Relaxed structures: amorphous Si52Al48 oxide

A learned potential made each cell by melting and quenching, and set its density. DFT then relaxed only the atoms.

A cell of the glass (Al14O51Si15), relaxed in r2SCAN:
80
Lattice="10.2966 0 0 0 10.2966 0 0 0 10.2966" pbc="T T T"
O 3.908 0.321 0.132
Al 2.86 4.247 0.168
O 4.218 5.56 0.189
O 1.61 6.628 0.308
O 3.871 2.889 0.504
O 8.683 1.15 0.641
Si 4.688 1.569 0.846
O 1.416 10.291 0.894
O 6.559 9.722 1.157
O 1.952 4.428 1.68
O 5.173 7.613 1.672
Al 4.266 6.239 1.892
Al 1.225 6.263 1.96
O 7.793 7.526 2.059
Si 6.48 8.422 2.053
Si 8.888 1.473 2.209
O 9.305 3.078 2.298
O 0.401 8.074 2.252
Si 0.927 9.698 2.338
O 4.931 1.329 2.407
O 10.017 0.406 2.756
O 4.741 4.72 2.908
O 9.897 5.694 2.881
O 2.778 6.321 2.891
Al 9.205 7.431 3.007
O 7.616 1.312 3.175
Al 2.897 4.492 3.196
Si 9.089 4.259 3.367
O 2.081 9.65 3.436
Al 6.066 0.698 3.568
O 7.514 4.685 3.591
O 6.199 9.078 3.633
Si 5.967 4.98 4.066
O 5.749 6.594 4.204
O 2.153 3.641 4.487
O 8.924 8.196 4.495
O 9.77 3.675 4.745
Si 5.656 8.044 4.908
Al 2.047 9.083 5.074
O 4.21 8.737 5.223
O 5.536 0.943 5.28
O 5.57 4.16 5.361
Si 0.904 3.698 5.511
O 1.705 7.447 5.481
O 0.344 9.859 5.638
Si 9.118 9.192 5.716
O 8.071 0.098 5.952
Al 4.353 10.236 6.202
O 2.614 0.019 6.33
O 0.919 5.051 6.347
O 6.48 7.964 6.266
O 3.453 5.669 6.448
Si 1.972 6.288 6.546
Al 6.75 0.952 6.673
O 1.086 2.455 6.727
Al 4.452 4.283 6.686
Al 1.01 0.549 6.998
O 3.64 2.763 7.101
O 9.082 8.284 7.098
O 5.53 10.049 7.536
O 7.001 2.262 7.746
Al 6.363 8.476 7.939
Si 2.309 2.683 7.976
O 1.614 6.803 8.026
O 10.113 0.146 8.206
O 5.23 4.472 8.27
Si 9.292 9.103 8.477
O 2.095 1.19 8.691
O 5.894 7.085 8.916
O 7.708 9.44 8.947
O 2.048 3.881 8.974
Al 6.399 3.184 9.064
O 2.301 8.909 9.218
Si 1.319 7.596 9.364
Si 5.589 5.601 9.454
O 10.071 8.132 9.509
Si 2.414 0.054 9.926
O 6.747 4.633 10.066
O 6.079 1.745 10.19
Al 7.31 0.391 10.266

A cell of the glass (Al14O51Si15), relaxed in r2SCAN:
80
Lattice="10.2966 0 0 0 10.2966 0 0 0 10.2966" pbc="T T T"
O 1.317 8.007 0.01
O 8.563 2.159 0.163
O 7.061 7.525 0.349
O 2.297 5.601 0.774
Al 8.287 6.152 0.824
O 2.357 10.249 1.142
O 2.655 2.837 1.196
Al 5.522 7.088 1.179
Al 1.173 6.998 1.377
Si 8.181 2.917 1.518
O 6.577 3.333 1.61
O 8.958 4.338 1.719
O 9.784 6.593 1.773
O 4.598 8.37 1.831
O 4.615 5.26 1.905
O 6.902 5.967 2.035
Al 2.153 1.35 2.179
Al 2.946 4.528 2.234
Al 3.159 9.119 2.322
Si 6.05 4.647 2.397
O 1.881 7.944 2.776
O 8.533 2.077 2.859
Al 9.882 5.201 3.022
O 1.518 5.426 3.043
O 0.772 1.581 3.143
O 3.157 0.404 3.391
O 3.695 3.662 3.664
Si 9.802 2.235 3.869
O 6.214 4.452 4.046
Al 2.079 6.773 4.141
O 10.214 3.781 4.179
O 3.699 7.128 4.512
O 9.028 5.763 4.562
Si 4.791 3.866 4.831
Si 3.024 0.434 5.039
Al 7.4 5.713 5.221
O 6.228 6.948 5.167
O 9.307 1.708 5.303
O 1.838 9.655 5.351
O 4.524 0.003 5.488
O 5.368 2.522 5.508
O 1.295 6.212 5.621
Si 4.725 6.712 5.677
O 2.703 1.846 5.808
Al 0.034 4.842 5.777
O 4.498 5.05 5.886
O 7.069 0.551 6.083
Si 5.551 1.061 6.173
O 9.474 9.663 6.254
Si 8.64 0.765 6.431
Si 0.766 9.675 6.602
O 0.862 3.537 6.701
O 7.607 5.124 6.85
O 4.393 7.489 7.042
Si 1.712 2.257 7.092
O 1.01 0.81 7.308
O 9.927 5.854 7.376
Al 1.181 6.714 7.361
O 1.108 8.434 7.541
O 5.067 1.137 7.717
O 8.773 1.399 7.917
Si 8.375 5.993 8.004
O 7.868 7.536 8.018
O 2.421 6.095 8.414
O 2.424 2.438 8.589
Al 4.163 8.048 8.613
O 3.197 9.626 8.903
Si 4.578 0.285 8.979
O 5.537 9.222 9.053
Al 7.262 8.571 9.268
Si 9.037 0.92 9.481
O 8.411 5.45 9.525
O 3.942 4.189 9.67
Si 3.215 5.65 9.715
O 8.068 9.983 9.72
O 0.268 0.514 9.805
Si 3.317 2.718 9.912
O 4.407 6.8 9.887
Al 1.555 9.652 9.942
O 4.352 1.456 10.087

A cell of the glass (Al14O51Si15), relaxed in r2SCAN:
80
Lattice="10.2966 0 0 0 10.2966 0 0 0 10.2966" pbc="T T T"
O 2.525 3.497 0.024
Si 9.361 0.363 0.118
Al 8.694 3.321 0.173
O 5.597 8.843 0.215
O 0.62 10.184 0.276
Al 0.956 4.444 0.643
O 1.494 6.178 0.626
O 8.35 9.58 0.714
O 9.218 1.813 0.831
O 3.18 9.871 0.886
O 6.805 3.193 1.01
O 9.3 4.689 1.265
Al 6.757 9.436 1.41
Si 1.675 9.977 1.464
Al 2.708 2.567 1.604
O 6.237 0.737 1.845
O 4.393 2.679 1.903
Si 5.94 2.257 2.099
Si 1.488 6.908 2.098
O 1.332 8.529 2.121
O 1.301 3.533 2.185
O 1.722 1.101 2.34
Si 9.273 5.277 2.812
O 6.697 8.363 2.793
O 0.272 6.215 2.924
O 2.773 6.484 2.984
O 8.13 6.265 3.384
Al 0.564 2.511 3.5
O 6.531 2.74 3.605
O 9.331 3.853 3.708
Si 7.677 7.783 3.885
O 9.382 1.401 4.239
O 8.789 8.967 4.21
O 4.506 1.331 4.374
Al 8.115 2.768 4.459
Si 2.752 6.557 4.616
O 1.617 2.738 4.862
O 1.955 7.922 4.995
O 4.258 6.572 5.103
Si 9.247 10.233 5.117
Al 5.389 2.66 5.2
O 2.001 5.286 5.319
O 7.026 7.472 5.381
Si 4.219 0.323 5.568
O 5.109 9.325 5.593
O 4.067 3.695 5.721
Si 2.463 3.782 5.727
Al 5.297 7.668 5.823
O 7.129 3.138 5.93
O 0.292 9.793 5.85
O 2.73 10.253 6.03
Si 1.679 9.014 6.166
O 8.185 0.414 6.262
O 4.873 1.403 6.72
O 9.708 3.626 6.967
Al 7.414 7.231 7.193
Al 8.024 3.991 7.28
O 7.94 5.666 7.334
O 2.018 3.565 7.446
O 5.631 7.268 7.532
O 1.739 8.263 7.571
Si 8.021 10.269 7.847
O 7.997 8.682 7.872
Si 0.47 4.221 7.993
O 0.767 5.772 8.196
Si 5.179 1.239 8.297
O 6.693 0.761 8.438
O 3.39 5.604 8.412
Al 2.07 6.876 8.572
O 9.196 0.55 8.788
Al 3.299 3.878 8.784
O 4.168 0.172 8.929
O 4.864 2.811 8.888
Al 4.791 6.6 8.928
O 7.662 3.515 8.981
O 3.531 7.831 9.446
O 0.052 3.727 9.527
Al 6.136 3.838 9.811
O 5.579 5.415 9.849
Si 4.14 9.254 10.041

A cell of the glass (Al14O51Si15), relaxed in r2SCAN:
80
Lattice="10.2966 0 0 0 10.2966 0 0 0 10.2966" pbc="T T T"
O 8.339 1.337 0.337
O 1.717 1.913 0.333
O 6.716 5.786 0.345
Al 6.524 7.615 0.536
O 3.531 9.834 0.578
Si 3.174 5.501 0.81
O 1.762 4.637 1.006
O 8.135 8.002 1.046
O 6.777 3.253 1.122
O 4.498 4.694 1.199
Si 9.355 7 1.288
Al 2.28 0.589 1.406
Si 6.132 4.675 1.431
O 3.028 6.935 1.428
O 0.397 7.848 1.589
O 0.214 0.198 1.747
Si 9.174 1.312 1.74
Al 3.674 8.476 1.784
O 9.894 2.727 1.887
Al 1.264 3.138 1.914
O 5.41 8.006 1.919
O 9.058 5.915 2.422
O 2.507 1.915 2.581
Si 0.632 9.098 2.58
O 2.267 9.381 2.572
O 6.553 5.125 2.91
O 8.228 0.879 2.951
Si 7.928 5.732 3.609
Al 6 8.108 3.686
O 6.029 9.852 3.705
O 1.271 3.594 3.768
O 10.253 8.944 3.975
Si 7.075 0.702 4.126
O 7.489 7.231 4.069
Si 2.5 2.478 4.162
O 3.862 3.172 4.49
O 6.502 2.118 4.588
O 8.652 4.681 4.578
O 4.714 7.348 4.604
Al 10.29 4.165 4.936
O 1.912 1.36 5.126
O 7.945 10.242 5.343
Al 5.381 3.28 5.365
Al 9.387 9.056 5.439
O 5.606 5.031 5.675
O 0.678 5.572 5.683
Si 4.945 6.463 5.939
O 10.25 2.96 6.273
Al 0.804 1.354 6.445
O 9.451 7.634 6.44
O 10 10.292 6.563
O 3.535 6.266 6.839
Si 10.178 6.29 6.843
O 5.189 2.627 6.942
O 5.825 7.453 6.935
Al 8.307 0.454 7.075
O 9.205 5.223 7.693
O 7.339 9.551 7.822
O 8.443 1.929 7.887
Al 9.399 3.371 7.862
O 1.474 1.331 8.031
O 1.081 6.453 8.079
Si 2.739 6.767 8.118
Si 6.657 8.161 8.099
O 4.33 0.466 8.257
Si 4.763 2.009 8.312
O 3.001 8.233 8.607
O 7.638 7.124 8.803
O 3.459 2.865 8.934
O 0.766 3.657 8.912
Si 1.912 2.408 9.083
Al 4.098 9.413 9.228
O 6.019 2.082 9.35
Al 8.186 5.575 9.287
O 8.218 3.806 9.382
O 2.836 5.706 9.458
O 5.627 8.424 9.463
Al 0.954 5.274 9.621
Si 7.378 2.534 10.055
O 9.729 6.034 10.248

A cell of the glass (Al14O51Si15), relaxed in r2SCAN:
80
Lattice="10.2966 0 0 0 10.2966 0 0 0 10.2966" pbc="T T T"
Al 5.492 7.863 0.053
Al 6.713 1.957 0.257
Si 8.985 3.801 0.362
O 3.56 2.981 0.575
O 2.136 5.154 0.639
O 5.598 6.073 0.59
O 9.268 5.251 0.931
O 1.781 9.725 0.857
Al 0.509 6.035 1.055
O 9.322 2.794 1.601
Si 2.833 3.966 1.578
O 8.026 9.395 1.613
O 5.635 8.253 1.841
O 6.412 2.18 1.932
Al 4.789 6.433 2.22
O 1.528 3.391 2.345
Si 1.758 10.272 2.353
O 0.454 0.925 2.54
O 0.709 6.901 2.471
O 3.305 7.215 2.491
O 3.939 4.629 2.628
Si 6.84 9.045 2.648
Si 0.199 2.495 2.692
O 3.028 0.941 2.767
Si 1.953 7.505 3.313
Si 6.318 1.724 3.437
O 1.706 9.11 3.445
O 6.355 0.101 3.451
O 7.413 7.974 3.717
O 5.67 5.98 3.777
O 4.817 2.412 3.994
Si 3.443 1.428 4.247
O 10.169 2.813 4.255
Al 4.753 4.434 4.276
O 7.383 2.41 4.47
Si 6.404 7.189 4.702
O 2.016 6.955 4.806
O 2.322 2.319 4.989
O 3.976 0.221 5.101
O 5.256 8.217 5.105
Si 0.909 3.017 5.507
O 5.914 4.051 5.713
O 3.711 4.849 5.685
Si 7.326 3.209 5.916
O 1.057 4.543 5.885
Al 2.224 5.781 5.985
O 7.155 6.599 5.954
Si 4.591 9.361 6.051
O 8.401 4.37 6.314
O 3.395 8.665 6.792
O 0.404 2.317 6.906
Al 4.632 4.021 6.951
Si 8.094 5.844 7.038
O 5.642 10.059 7.043
O 7.058 2.232 7.144
O 4.206 2.362 7.393
O 9.363 6.786 7.36
Al 5.687 1.325 7.715
O 2.469 6.225 7.742
Al 2.923 7.944 8.227
O 7.235 5.651 8.383
Si 0.694 2.589 8.483
O 1.318 8.674 8.497
Al 10.157 7.65 8.611
O 2.066 3.561 8.663
O 4.808 4.405 8.705
Al 1.894 5.292 9.13
O 0.967 1.211 9.205
Al 3.928 2.825 9.183
O 9.854 3.452 9.306
O 5.372 1.703 9.45
O 4.015 7.912 9.527
Al 6.249 4.999 9.613
O 0.598 6.419 9.617
O 6.909 8.576 9.669
O 9.509 9.025 9.687
Al 0.886 9.886 9.71
O 7.866 0.802 9.973
O 7.359 3.651 10.255
Si 8.033 9.535 10.279

A cell of the glass (Al14O51Si15), relaxed in r2SCAN:
80
Lattice="10.2966 0 0 0 10.2966 0 0 0 10.2966" pbc="T T T"
O 3.162 10.189 0.242
O 5.547 4.614 0.311
Si 4.407 9.045 0.428
O 5.815 9.759 0.42
O 10.022 3.054 0.638
Si 3.558 1.446 0.949
O 2.149 2.175 1.127
Al 8.547 2.301 1.108
O 0.63 8.852 1.087
Si 8.131 6.907 1.183
O 8.56 0.539 1.344
Al 0.842 7.135 1.539
O 8.087 8.484 1.629
Al 7.035 9.95 1.605
Si 5.612 5.174 1.781
O 6.902 6.163 1.898
O 4.005 8.535 1.922
Al 9.576 9.57 2.012
O 4.242 5.981 2.129
O 9.53 6.473 2.058
O 4.085 1.088 2.419
O 8.031 2.75 2.681
Si 3.707 7.278 2.847
O 5.668 4.084 2.956
O 2.024 7.102 3.019
O 6.374 0.046 3.137
O 9.993 9.422 3.612
Si 5.048 0.747 3.68
Al 9.14 5.945 3.827
O 9.614 4.329 4.02
Si 8.636 3.069 4.126
O 4.174 7.53 4.358
O 5.233 2.091 4.535
Si 5.818 3.575 4.469
O 7.666 6.582 4.473
O 0.039 6.891 4.649
Si 1.626 6.951 4.769
O 4.336 10.055 4.763
O 9.288 1.79 4.87
O 7.34 3.575 5.045
Al 10.088 8.901 5.228
O 2.462 5.733 5.289
O 1.626 8.406 5.54
Si 4.64 8.649 5.464
O 5.129 4.574 5.55
Si 7.519 7.42 5.837
O 6.112 8.236 5.904
O 8.672 8.457 6.115
O 0.32 10.275 6.328
Si 9.89 1.482 6.354
Al 3.471 5.048 6.541
O 0.804 2.52 6.58
O 3.758 8.627 6.858
Al 1.991 9.609 6.948
O 3.224 3.439 7.029
Al 6.178 4.944 6.989
O 7.458 6.241 7.06
O 8.734 1.599 7.459
Si 2.117 2.411 7.532
O 4.811 5.942 7.459
O 2.575 0.842 7.554
O 2.493 6.342 7.923
O 6.345 3.541 8.041
O 10.182 6.815 7.978
Al 3.972 7.309 8.082
O 8.942 4.319 8.346
Al 8.062 2.891 8.376
Al 8.742 5.981 8.396
O 1.601 8.682 8.586
Si 1.253 6.987 8.727
O 1.675 2.985 9.001
O 4.249 7.916 9.642
Al 5.805 3.166 9.728
O 0.539 0.814 9.872
O 8.245 6.676 9.934
O 7.431 2.483 10.041
Al 1.45 9.707 10.034
O 4.571 2.078 10.221
Si 0.972 2.323 10.281
O 1.354 6.596 10.295
